Relaxed structures: Y4AsPSe3

In Y4AsPSe3, every Y atom was replaced by La or Lu. Each began in the structure of Y4AsPSe3, and the atoms and the lattice relaxed within its symmetry.

Lu4AsPSe3 (P-6m2), unstable to distortion according to a learned potential, relaxed in PBEsol (GPAW):
{"group": "P-6m2", "cell": {"a": 8.345, "c": 3.729}, "sites": [["As", "1c", "1/3", "2/3", 0], ["Lu", "1e", "2/3", "1/3", 0], ["Lu", "3k", 0.1584, 0.3167, 0.5], ["P", "1a", 0, 0, 0], ["Se", "3k", 0.3996, 0.1998, 0.5]]}

Lu4AsPSe3 (P-6m2), held on the lattice of Y4AsPSe3, relaxed in r2SCAN (VASP):
{"group": "P-6m2", "cell": {"a": 8.569, "c": 3.898}, "sites": [["As", "1c", "1/3", "2/3", 0], ["Lu", "1e", "2/3", "1/3", 0], ["Lu", "3k", 0.1544, 0.3088, 0.5], ["P", "1a", 0, 0, 0], ["Se", "3k", 0.4024, 0.2012, 0.5]]}

Lu4AsPSe3 (P-6m2), held on the lattice of Y4AsPSe3, relaxed in PBEsol (GPAW):
{"group": "P-6m2", "cell": {"a": 8.469, "c": 3.833}, "sites": [["As", "1c", "1/3", "2/3", 0], ["Lu", "1e", "2/3", "1/3", 0], ["Lu", "3k", 0.1552, 0.3103, 0.5], ["P", "1a", 0, 0, 0], ["Se", "3k", 0.4017, 0.2008, 0.5]]}
